Relaxed surfaces of Os7Ga12Al12 (Pm-3)

Miller indices refer to the conventional cell with roughly a = 7.8 Å. A slab's termination, or an adsorbate's site, needn't be the most stable one. Unless it was free, the lattice is the bulk crystal's, which may come from another functional.

A (100) slab (24 Al, 24 Ga and 14 Os atoms), relaxed in r2SCAN with the first 25 atoms held:
62
Lattice="7.8027 0 0 0 7.8027 0 0 0 29.8609" pbc="T T F"
Os 0 0 12.508
Ga 3.901 0 12.508
Os 3.901 2.36 12.508
Ga 0 3.901 12.508
Os 3.901 5.443 12.508
Ga 1.434 1.434 13.942
Ga 6.369 1.434 13.942
Ga 1.434 6.369 13.942
Ga 6.369 6.369 13.942
Al 2.484 3.901 14.031
Al 5.318 3.901 14.031
Os 0 3.901 14.868
Al 3.901 1.522 14.993
Al 3.901 6.28 14.993
Ga 0 0 16.41
Os 2.36 0 16.41
Os 5.443 0 16.41
Al 1.522 2.484 16.41
Al 6.28 2.484 16.41
Ga 3.901 3.901 16.41
Al 1.522 5.318 16.41
Al 6.28 5.318 16.41
Al 3.901 1.522 17.827
Al 3.901 6.28 17.827
Os 0 3.901 17.951
Al 3.901 1.44 7.423
Al 3.901 6.363 7.423
Ga 3.901 3.901 8.35
Ga 0 0 8.35
Al 1.612 2.457 8.637
Al 6.191 2.457 8.637
Al 1.612 5.345 8.637
Al 6.191 5.345 8.637
Os 2.331 0 8.773
Os 5.472 0 8.773
Os 0 3.901 9.993
Al 3.901 1.556 10.11
Al 3.901 6.247 10.11
Al 2.471 3.901 10.996
Al 5.332 3.901 10.996
Ga 1.425 1.401 11.052
Ga 6.378 1.401 11.052
Ga 1.425 6.402 11.052
Ga 6.378 6.402 11.052
Al 2.488 3.901 18.798
Al 5.315 3.901 18.798
Ga 1.463 1.388 18.923
Ga 6.34 1.388 18.923
Ga 1.463 6.414 18.923
Ga 6.34 6.414 18.923
Ga 0 3.901 20.22
Os 3.901 2.36 20.305
Os 3.901 5.443 20.305
Os 0 0 20.525
Ga 3.901 0 20.685
Ga 1.426 1.679 21.656
Ga 6.377 1.679 21.656
Ga 1.426 6.123 21.656
Ga 6.377 6.123 21.656
Al 2.509 3.901 21.793
Al 5.293 3.901 21.793
Os 0 3.901 22.458

A (100) slab (48 Al, 48 Ga and 28 Os atoms), relaxed in r2SCAN with the first 50 atoms held:
124
Lattice="7.8027 0 0 0 15.6054 0 0 0 29.9854" pbc="T T F"
Os 0 0 12.633
Ga 3.901 0 12.633
Ga 0 3.901 12.633
Os 2.36 3.901 12.633
Os 5.443 3.901 12.633
Os 0 7.803 12.633
Ga 3.901 7.803 12.633
Ga 0 11.704 12.633
Os 2.36 11.704 12.633
Os 5.443 11.704 12.633
Ga 1.434 1.434 14.066
Ga 6.369 1.434 14.066
Ga 1.434 6.369 14.066
Ga 6.369 6.369 14.066
Ga 1.434 9.236 14.066
Ga 6.369 9.236 14.066
Ga 1.434 14.172 14.066
Ga 6.369 14.172 14.066
Al 3.901 2.484 14.155
Al 3.901 5.318 14.155
Al 3.901 10.287 14.155
Al 3.901 13.121 14.155
Os 3.901 0 14.993
Os 3.901 7.803 14.993
Al 1.522 3.901 15.117
Al 6.28 3.901 15.117
Al 1.522 11.704 15.117
Al 6.28 11.704 15.117
Ga 0 0 16.534
Al 2.484 1.522 16.534
Al 5.318 1.522 16.534
Os 0 2.36 16.534
Ga 3.901 3.901 16.534
Os 0 5.443 16.534
Al 2.484 6.28 16.534
Al 5.318 6.28 16.534
Ga 0 7.803 16.534
Al 2.484 9.325 16.534
Al 5.318 9.325 16.534
Os 0 10.163 16.534
Ga 3.901 11.704 16.534
Os 0 13.245 16.534
Al 2.484 14.083 16.534
Al 5.318 14.083 16.534
Al 1.522 3.901 17.951
Al 6.28 3.901 17.951
Al 1.522 11.704 17.951
Al 6.28 11.704 17.951
Os 3.901 0 18.076
Os 3.901 7.803 18.076
Os 3.901 0 7.314
Al 1.433 3.912 7.561
Al 6.37 3.912 7.561
Al 1.433 11.693 7.561
Al 6.37 11.693 7.561
Ga 0 0 8.342
Ga 3.901 3.906 8.459
Ga 0 7.803 8.485
Ga 3.901 11.699 8.459
Al 2.482 1.508 8.603
Al 5.32 1.508 8.603
Al 2.482 14.097 8.603
Al 5.32 14.097 8.603
Al 2.451 6.196 8.772
Al 5.352 6.196 8.772
Al 2.451 9.409 8.772
Al 5.352 9.409 8.772
Os 0 2.335 8.872
Os 0 5.475 8.92
Os 0 10.131 8.92
Os 0 13.27 8.872
Os 3.901 7.803 10.129
Al 1.544 3.869 10.238
Al 6.259 3.869 10.238
Al 1.544 11.737 10.238
Al 6.259 11.737 10.238
Os 3.901 0 10.301
Ga 1.417 1.354 11.073
Ga 6.385 1.354 11.073
Al 3.901 2.452 11.098
Al 3.901 5.313 11.099
Al 3.901 10.292 11.099
Al 3.901 13.154 11.098
Ga 1.417 14.251 11.073
Ga 6.385 14.251 11.073
Ga 1.398 6.368 11.177
Ga 6.405 6.368 11.177
Ga 1.398 9.238 11.177
Ga 6.405 9.238 11.177
Ga 1.413 1.363 18.866
Ga 6.389 1.363 18.866
Al 3.901 2.511 18.888
Al 3.901 5.357 18.878
Al 3.901 10.249 18.878
Al 3.901 13.094 18.888
Ga 1.413 14.242 18.866
Ga 6.389 14.242 18.866
Ga 1.418 6.382 19.053
Ga 6.384 6.382 19.053
Ga 1.418 9.224 19.053
Ga 6.384 9.224 19.053
Os 2.357 4.008 20.418
Os 5.446 4.008 20.418
Ga 3.901 7.803 20.369
Os 2.357 11.598 20.418
Os 5.446 11.598 20.418
Os 0 0 20.577
Ga 3.901 0 20.701
Os 0 7.803 20.652
Ga 0 4.424 20.774
Ga 0 11.182 20.774
Ga 1.4 1.873 21.397
Ga 6.403 1.873 21.397
Ga 1.4 13.732 21.397
Ga 6.403 13.732 21.397
Al 3.901 2.445 21.625
Al 3.901 13.16 21.625
Al 3.901 5.333 21.943
Al 3.901 10.272 21.943
Ga 1.706 6.492 21.951
Ga 6.097 6.492 21.951
Ga 1.706 9.114 21.951
Ga 6.097 9.114 21.951
Os 3.901 7.803 22.63

A (211) slab (48 Al, 48 Ga and 28 Os atoms), relaxed in r2SCAN with the first 46 atoms held:
124
Lattice="11.0347 0 0 0 13.5147 0 0 0 27.2078" pbc="T T F"
Al 4.515 7.313 11.347
Os 4.427 9.9 11.382
Al 2.684 2.808 11.618
Os 2.759 5.395 11.677
Al 1.682 0.061 11.825
Ga 0 2.252 12.011
Ga 5.517 2.252 12.011
Ga 0 6.527 12.011
Os 0 9.01 12.011
Ga 0 11.493 12.011
Al 9.352 4.444 12.197
Os 8.276 12.625 12.345
Al 8.351 1.697 12.404
Os 6.607 8.12 12.64
Al 6.519 10.707 12.676
Ga 5.517 5.333 12.856
Os 3.849 0.89 12.975
Al 3.835 11.818 13.068
Ga 2.027 9.837 13.182
Ga 9.007 9.837 13.182
Al 1.002 4.444 13.375
Al 10.354 0.061 13.561
Ga 2.759 6.757 13.604
Ga 8.276 6.757 13.604
Al 6.198 13.454 13.647
Al 4.515 9.071 13.833
Ga 3.49 3.677 14.026
Ga 7.545 3.677 14.026
Al 1.682 1.697 14.139
Os 1.669 12.625 14.233
Ga 0 8.182 14.352
Al 10.033 2.808 14.532
Os 9.945 5.395 14.567
Al 8.201 11.818 14.804
Os 8.276 0.89 14.862
Al 7.2 9.071 15.011
Ga 5.517 2.022 15.197
Os 5.517 4.505 15.197
Ga 5.517 6.988 15.197
Ga 0 11.262 15.197
Ga 5.517 11.262 15.197
Al 3.835 13.454 15.382
Os 2.759 8.12 15.531
Al 2.833 10.707 15.589
Os 1.09 3.615 15.826
Al 1.002 6.202 15.861
Al 10.384 8.931 7.165
Ga 1.26 4.017 7.407
Ga 7.712 0.774 7.816
Ga 9.913 3.527 7.783
Al 4.803 4.635 7.796
Ga 7.023 11.521 7.763
Al 1.568 10.733 7.924
Ga 3.201 13.025 8.029
Os 1.579 8.311 8.106
Ga 4.569 2.094 8.346
Al 9.945 12.002 8.277
Os 10.03 1.066 8.364
Ga 11.006 6.476 8.397
Al 8.196 7.281 8.465
Os 8.563 9.798 8.563
Os 5.553 13.408 8.563
Ga 5.539 6.896 8.665
Al 7.188 4.376 8.769
Al 2.866 6.206 9.108
Al 3.797 8.854 9.083
Al 1.324 1.711 9.183
Os 2.876 3.703 9.166
Os 1.146 12.7 9.371
Ga 10.912 9.493 9.631
Os 9.322 5.323 9.725
Ga 5.262 11.45 9.84
Al 9.158 2.696 10.013
Al 6.528 8.958 10.084
Al 0.667 4.406 10.366
Ga 7.032 0.224 10.481
Ga 3.936 0.379 10.497
Al 4.875 4.514 10.461
Ga 2.417 10.981 10.543
Ga 8.399 11.165 10.481
Al 10.065 0.145 10.636
Ga 1.902 7.974 10.777
Al 7.155 6.234 10.919
Ga 8.989 8.09 10.876
Os 7.189 3.722 11.261
Os 9.375 9.859 16.122
Al 9.411 7.279 16.25
Ga 7.527 5.471 16.355
Ga 3.642 5.604 16.455
Ga 8.028 2.46 16.648
Ga 3.197 2.69 16.603
Ga 1.509 13.175 16.638
Al 6.512 13.332 16.567
Ga 9.52 0.017 16.701
Al 0.721 8.971 16.774
Al 4.873 9.059 16.763
Al 10.011 4.547 17.107
Os 7.207 8.098 17.387
Ga 0.334 2.101 17.466
Al 7.344 10.683 17.5
Ga 5.619 3.949 17.599
Os 4.453 0.961 17.774
Al 4.141 11.993 17.763
Al 1.718 4.693 18.133
Os 2.83 9.844 18.084
Al 2.694 7.347 18.165
Ga 10.226 11.134 18.173
Ga 0.016 6.693 18.507
Os 10.988 0.007 18.625
Os 8.006 3.719 18.649
Al 9.327 8.752 18.553
Al 8.361 6.206 18.755
Ga 5.527 7.045 18.763
Os 6.361 12.5 18.863
Al 6.632 1.56 18.981
Ga 2.355 0.625 19.074
Os 3.93 5.242 19.106
Ga 5.293 10.192 19.166
Ga 1.585 11.64 19.16
Al 3.873 2.833 19.317
Ga 9.544 2.011 19.431
Al 0.824 9.061 19.423
Ga 8.625 12.937 19.509
Al 6.169 4.61 20.028

A (111) slab (36 Al, 36 Ga and 21 Os atoms), relaxed in r2SCAN with the first 37 atoms held:
93
Lattice="11.0347 0 0 5.5173 9.5563 0 0 0 27.8947" pbc="T T F"
Ga 5.517 3.185 11.464
Ga 0 0 11.695
Ga 5.517 0 11.695
Ga 2.759 4.778 11.695
Ga 8.276 4.778 11.695
Ga 11.035 6.371 11.925
Al 12.037 2.521 12.25
Al 7.2 7.428 12.25
Al 13.868 9.164 12.25
Ga 3.49 2.015 13.12
Ga 7.545 2.015 13.12
Os 9.945 3.815 13.057
Ga 5.517 5.526 13.12
Os 13.793 6.705 13.057
Os 9.366 8.593 13.057
Al 1.682 0.186 13.886
Al 10.033 1.364 13.886
Os 5.517 3.185 13.947
Al 4.837 8.007 13.886
Al 12.037 5.007 14.008
Al 9.352 6.185 14.008
Al 11.715 7.921 14.008
Ga 5.517 0.845 14.775
Os 12.125 2.556 14.837
Ga 3.49 4.356 14.775
Ga 7.545 4.356 14.775
Os 7.186 7.334 14.837
Os 13.793 9.222 14.837
Al 10.033 3.85 15.644
Al 13.719 6.764 15.644
Al 9.352 8.499 15.644
Ga 0 0 15.969
Ga 2.759 1.593 16.2
Ga 8.276 1.593 16.2
Ga 5.517 6.371 16.2
Ga 11.035 6.371 16.2
Ga 5.517 3.185 16.43
Ga 5.491 3.126 6.929
Ga 6.178 8.407 7.244
Ga 11.394 1.48 7.257
Al 7.27 1.43 7.722
Al 3.076 2.679 7.74
Al 6.274 5.416 7.731
Ga 9.904 4.498 8.021
Ga 9.78 8.346 8.18
Ga 13.338 6.403 8.257
Os 2.462 0.387 8.467
Os 9.447 2.21 8.583
Os 4.614 7.006 8.568
Os 11.007 6.401 9.094
Al 14.811 9.328 9.151
Al 4.864 1.491 9.303
Al 7.344 3.498 9.38
Al 4.347 4.559 9.355
Ga 12.266 8.365 9.609
Al 11.661 1.527 9.747
Ga 11.912 4.215 9.705
Ga 8.671 6.49 9.668
Al 6.526 8.196 9.726
Os 7.215 1.052 10.375
Os 2.807 2.775 10.401
Os 6.496 5.691 10.439
Al 2.8 0.239 11.029
Al 4.291 7.063 11.042
Al 9.422 2.244 11.09
Al 12.64 4.156 16.747
Al 12.029 8.851 16.695
Al 8.26 6.147 16.805
Os 8.139 3.611 17.403
Os 3.859 5.155 17.402
Ga 14.551 8.584 17.394
Os 4.487 0.637 17.591
Ga 10.75 2.315 17.648
Al 12.772 6.512 18.305
Al 10.143 7.667 18.334
Al 6.664 1.747 18.433
Al 10.338 4.853 18.401
Ga 7.816 9.225 18.396
Al 6.186 4.917 18.47
Al 3.632 2.822 18.553
Os 10.905 0.019 18.701
Os 12.496 8.915 19.124
Os 12.653 4.119 19.248
Os 8.286 6.07 19.297
Ga 6.282 7.451 19.646
Ga 8.875 1.157 19.86
Ga 11.996 1.877 19.913
Al 3.632 5.416 19.916
Al 8.413 3.68 19.977
Ga 14.741 7.996 20.022
Al 4.864 0.114 20.12
Ga 11.586 5.579 20.891
Ga 9.691 7.243 20.975

A (210) slab (36 Al, 36 Ga and 21 Os atoms), relaxed in r2SCAN with the first 38 atoms held:
93
Lattice="7.8027 0 0 0 17.4473 0 0 0 24.8484" pbc="T T F"
Al 2.484 6.596 10.476
Al 5.318 6.596 10.476
Ga 1.434 12.035 10.516
Ga 6.369 12.035 10.516
Al 1.522 9.357 10.679
Al 6.28 9.357 10.679
Al 3.901 11.055 10.906
Ga 0 5.234 11.157
Os 0 13.958 11.157
Ga 3.901 13.958 11.157
Al 3.901 16.861 11.407
Al 1.522 1.111 11.634
Al 6.28 1.111 11.634
Al 2.484 3.873 11.838
Al 5.318 3.873 11.838
Ga 1.434 15.881 11.798
Ga 6.369 15.881 11.798
Os 0 3.123 12.212
Al 3.901 8.52 12.174
Os 3.901 5.924 12.536
Ga 1.434 7.62 12.723
Ga 6.369 7.62 12.723
Ga 3.901 1.745 12.902
Ga 0 10.468 12.902
Os 2.36 10.468 12.902
Os 5.443 10.468 12.902
Ga 1.434 13.317 13.08
Ga 6.369 13.317 13.08
Os 3.901 15.013 13.268
Os 0 0.366 13.591
Al 3.901 12.417 13.63
Ga 1.434 5.056 14.005
Ga 6.369 5.056 14.005
Al 2.484 17.064 13.966
Al 5.318 17.064 13.966
Al 1.522 2.378 14.169
Al 6.28 2.378 14.169
Al 3.901 4.076 14.396
Al 3.924 0.518 7.629
Os 0.004 3.342 7.598
Ga 6.31 1.391 7.73
Al 1.481 1.394 7.786
Ga 0.007 12.574 7.946
Al 3.899 6.53 8.06
Ga 2.235 4.06 8.221
Ga 0.026 5.81 8.187
Al 1.53 8.179 8.176
Al 6.275 8.174 8.18
Ga 5.588 4.075 8.256
Al 2.454 10.871 8.328
Al 5.352 10.871 8.327
Al 3.908 15.369 8.644
Os 0 10.202 8.829
Os 3.903 12.825 9.097
Ga 1.667 14.403 9.191
Ga 6.142 14.399 9.189
Ga 0.003 16.839 9.285
Ga 3.901 8.781 9.364
Os 2.356 17.202 9.463
Os 5.455 17.194 9.491
Os 3.897 4.583 9.841
Ga 0.017 2.767 9.858
Al 3.886 1.944 10.063
Os 0.001 7.399 10.211
Ga 3.824 7.014 14.655
Os 7.772 6.983 14.783
Ga 0.004 15.751 14.837
Al 3.884 9.889 14.883
Al 6.225 11.446 15.049
Al 1.578 11.474 15.12
Al 5.372 14.31 15.266
Os 7.776 13.417 15.393
Al 2.509 14.346 15.421
Ga 6.341 8.773 15.684
Al 3.675 1.537 15.893
Ga 1.463 8.591 15.937
Os 4.121 16.405 15.997
Os 2.235 3.56 16.237
Ga 0.629 1.078 16.302
Os 5.267 3.593 16.268
Ga 1.312 5.885 16.533
Ga 6.126 6.08 16.463
Ga 3.854 12.281 16.543
Ga 5.976 0.701 16.586
Ga 7.627 3.551 16.682
Os 3.961 8.163 16.722
Os 7.761 10.662 16.813
Al 3.77 5.483 17.108
Ga 2.051 16.695 17.12
Al 2.544 10.208 17.516
Al 5.301 10.202 17.55
Al 6.475 12.76 17.478
Ga 5.124 14.991 17.804

A (201) slab (36 Al, 36 Ga and 21 Os atoms), relaxed in r2SCAN with the first 39 atoms held:
93
Lattice="7.8027 0 0 0 17.4473 0 0 0 25.2552" pbc="T T F"
Ga 1.434 2.848 10.704
Ga 6.369 2.848 10.704
Al 3.901 11.485 10.679
Ga 0 0 10.883
Ga 3.901 8.724 10.883
Al 3.901 5.962 11.086
Ga 1.434 14.599 11.061
Ga 6.369 14.599 11.061
Al 1.522 9.991 11.517
Al 6.28 9.991 11.517
Os 3.901 1.379 11.572
Ga 1.434 5.413 11.987
Ga 6.369 5.413 11.987
Al 3.901 14.208 12.041
Al 2.484 16.767 12.244
Al 5.318 16.767 12.244
Os 0 8.034 12.262
Os 0 3.489 12.628
Ga 3.901 3.489 12.628
Ga 0 12.213 12.628
Os 2.36 12.213 12.628
Os 5.443 12.213 12.628
Al 2.484 7.66 13.011
Al 5.318 7.66 13.011
Os 0 16.392 12.994
Al 3.901 10.218 13.214
Ga 1.434 1.566 13.269
Ga 6.369 1.566 13.269
Os 3.901 5.6 13.683
Al 1.522 14.435 13.739
Al 6.28 14.435 13.739
Al 3.901 1.017 14.169
Ga 1.434 9.827 14.194
Ga 6.369 9.827 14.194
Ga 0 6.979 14.372
Ga 3.901 15.703 14.372
Ga 1.434 4.131 14.551
Ga 6.369 4.131 14.551
Al 3.901 12.941 14.576
Ga 3.901 2.107 7.245
Al 3.901 4.695 7.385
Ga 0 10.821 7.381
Ga 1.771 12.916 7.469
Ga 6.031 12.916 7.469
Al 1.521 3.036 8.011
Al 6.282 3.036 8.011
Os 3.901 11.828 8.241
Al 3.901 7.144 8.662
Al 2.47 9.78 8.714
Al 5.333 9.78 8.714
Ga 0 5.305 8.788
Ga 1.52 15.955 8.76
Ga 6.283 15.955 8.76
Os 0 1.228 8.898
Ga 3.901 14.13 8.87
Os 0 14.004 8.962
Os 2.344 5.157 9.254
Os 5.459 5.157 9.254
Al 2.534 0.776 9.414
Al 5.269 0.776 9.414
Os 0 9.588 9.558
Al 3.901 3.225 9.833
Ga 1.417 12.056 9.912
Ga 6.385 12.056 9.912
Al 1.431 7.491 10.043
Al 6.371 7.491 10.043
Os 3.901 16.129 10.17
Os 3.901 8.329 15.034
Al 1.429 16.935 15.234
Al 6.373 16.935 15.234
Ga 1.385 12.43 15.369
Ga 6.418 12.43 15.369
Al 3.901 3.843 15.49
Os 0 14.806 15.659
Al 2.53 6.266 15.809
Al 5.272 6.266 15.809
Os 2.358 1.86 15.976
Os 5.444 1.86 15.976
Os 0 10.471 16.325
Ga 0 1.673 16.357
Os 0 5.902 16.442
Ga 3.901 10.303 16.354
Ga 1.374 8.388 16.576
Ga 6.428 8.388 16.576
Al 2.465 14.667 16.555
Al 5.338 14.667 16.555
Al 3.901 17.328 16.627
Os 3.901 12.606 17.01
Al 1.515 3.988 17.191
Al 6.288 3.988 17.191
Al 3.901 2.555 17.825
Ga 1.778 11.526 17.759
Ga 6.024 11.526 17.759

A (201) slab (36 Al, 36 Ga and 21 Os atoms), relaxed in r2SCAN with the first 39 atoms held:
93
Lattice="7.8027 0 0 0 17.4473 0 0 0 25.2552" pbc="T T F"
Ga 1.434 2.848 10.704
Ga 6.369 2.848 10.704
Al 3.901 11.485 10.679
Ga 0 0 10.883
Ga 3.901 8.724 10.883
Al 3.901 5.962 11.086
Ga 1.434 14.599 11.061
Ga 6.369 14.599 11.061
Al 1.522 9.991 11.517
Al 6.28 9.991 11.517
Os 3.901 1.379 11.572
Ga 1.434 5.413 11.987
Ga 6.369 5.413 11.987
Al 3.901 14.208 12.041
Al 2.484 16.767 12.244
Al 5.318 16.767 12.244
Os 0 8.034 12.262
Os 0 3.489 12.628
Ga 3.901 3.489 12.628
Ga 0 12.213 12.628
Os 2.36 12.213 12.628
Os 5.443 12.213 12.628
Al 2.484 7.66 13.011
Al 5.318 7.66 13.011
Os 0 16.392 12.994
Al 3.901 10.218 13.214
Ga 1.434 1.566 13.269
Ga 6.369 1.566 13.269
Os 3.901 5.6 13.683
Al 1.522 14.435 13.739
Al 6.28 14.435 13.739
Al 3.901 1.017 14.169
Ga 1.434 9.827 14.194
Ga 6.369 9.827 14.194
Ga 0 6.979 14.372
Ga 3.901 15.703 14.372
Ga 1.434 4.131 14.551
Ga 6.369 4.131 14.551
Al 3.901 12.941 14.576
Ga 3.901 2.106 7.251
Al 3.901 4.686 7.387
Ga 0 10.864 7.419
Ga 1.788 12.947 7.473
Ga 6.014 12.947 7.473
Al 1.509 3.002 8.019
Al 6.294 3.002 8.019
Os 3.901 11.838 8.239
Al 3.901 7.141 8.662
Al 2.478 9.778 8.717
Al 5.324 9.778 8.717
Ga 1.428 16.016 8.72
Ga 6.375 16.016 8.72
Ga 0 5.293 8.774
Os 0 1.127 8.858
Ga 3.901 14.15 8.877
Os 0 13.977 8.956
Os 2.341 5.144 9.255
Os 5.462 5.144 9.255
Al 2.541 0.755 9.416
Al 5.262 0.755 9.416
Os 0 9.583 9.559
Al 3.901 3.213 9.831
Ga 1.428 12.061 9.918
Ga 6.375 12.061 9.918
Al 1.431 7.483 10.042
Al 6.372 7.483 10.042
Os 3.901 16.12 10.204
Os 3.901 8.327 15.038
Al 1.43 16.931 15.232
Al 6.373 16.931 15.232
Ga 1.378 12.432 15.368
Ga 6.425 12.432 15.368
Al 3.901 3.836 15.483
Os 0 14.812 15.656
Al 2.524 6.267 15.803
Al 5.279 6.267 15.803
Os 2.358 1.856 15.975
Os 5.445 1.856 15.975
Ga 3.901 10.307 16.343
Os 0 10.463 16.323
Ga 0 1.663 16.363
Os 0 5.876 16.431
Ga 1.396 8.401 16.567
Ga 6.406 8.401 16.567
Al 2.451 14.658 16.566
Al 5.352 14.658 16.566
Al 3.901 17.327 16.618
Os 3.901 12.606 17.013
Al 1.517 3.977 17.19
Al 6.286 3.977 17.19
Ga 1.781 11.515 17.75
Ga 6.022 11.515 17.75
Al 3.901 2.548 17.825

A (110) slab (24 Al, 24 Ga and 14 Os atoms), relaxed in r2SCAN with the first 23 atoms held:
62
Lattice="7.8027 0 0 0 11.0347 0 0 0 24.7578" pbc="T T F"
Al 3.901 8.201 10.703
Al 1.522 6.519 11.025
Al 6.28 6.519 11.025
Os 0 4.427 11.113
Os 3.901 1.669 11.692
Al 2.484 3.835 11.705
Al 5.318 3.835 11.705
Ga 1.434 0 12.05
Ga 6.369 0 12.05
Al 3.901 6.198 12.707
Ga 0 2.759 12.782
Ga 0 8.276 12.782
Os 2.36 8.276 12.782
Os 5.443 8.276 12.782
Al 3.901 10.354 12.856
Ga 1.434 5.517 13.513
Ga 6.369 5.517 13.513
Al 2.484 1.682 13.858
Al 5.318 1.682 13.858
Os 3.901 3.849 13.872
Os 0 1.09 14.451
Al 1.522 10.033 14.539
Al 6.28 10.033 14.539
Al 3.901 0.627 7.026
Ga 0 2.517 7.172
Al 3.901 4.586 7.442
Os 2.385 2.55 7.627
Os 5.418 2.55 7.627
Ga 0 8.985 7.855
Ga 1.774 11.027 8.042
Ga 6.029 11.027 8.042
Al 2.492 7.214 8.27
Al 5.311 7.214 8.27
Os 3.901 9.332 8.446
Al 1.413 4.64 8.775
Al 6.389 4.64 8.775
Os 0 6.804 9.021
Al 3.901 2.872 9.523
Os 0 10.968 9.846
Ga 3.901 0.085 9.967
Ga 1.351 2.115 9.956
Ga 6.451 2.115 9.956
Ga 3.901 5.538 10.058
Ga 1.543 9.005 10.128
Ga 6.26 9.005 10.128
Al 3.901 8.358 14.852
Ga 1.37 7.614 15.387
Ga 6.432 7.614 15.387
Ga 3.901 10.981 15.569
Ga 1.403 3.397 15.651
Ga 6.4 3.397 15.651
Ga 3.901 5.395 15.685
Os 0 5.482 15.723
Al 3.901 2.463 16.205
Os 0 9.895 16.496
Al 1.554 0.858 16.55
Al 6.249 0.858 16.55
Os 3.901 7.344 17.069
Ga 1.758 6.064 17.421
Ga 6.045 6.064 17.421
Al 2.173 9.123 17.455
Al 5.63 9.123 17.455
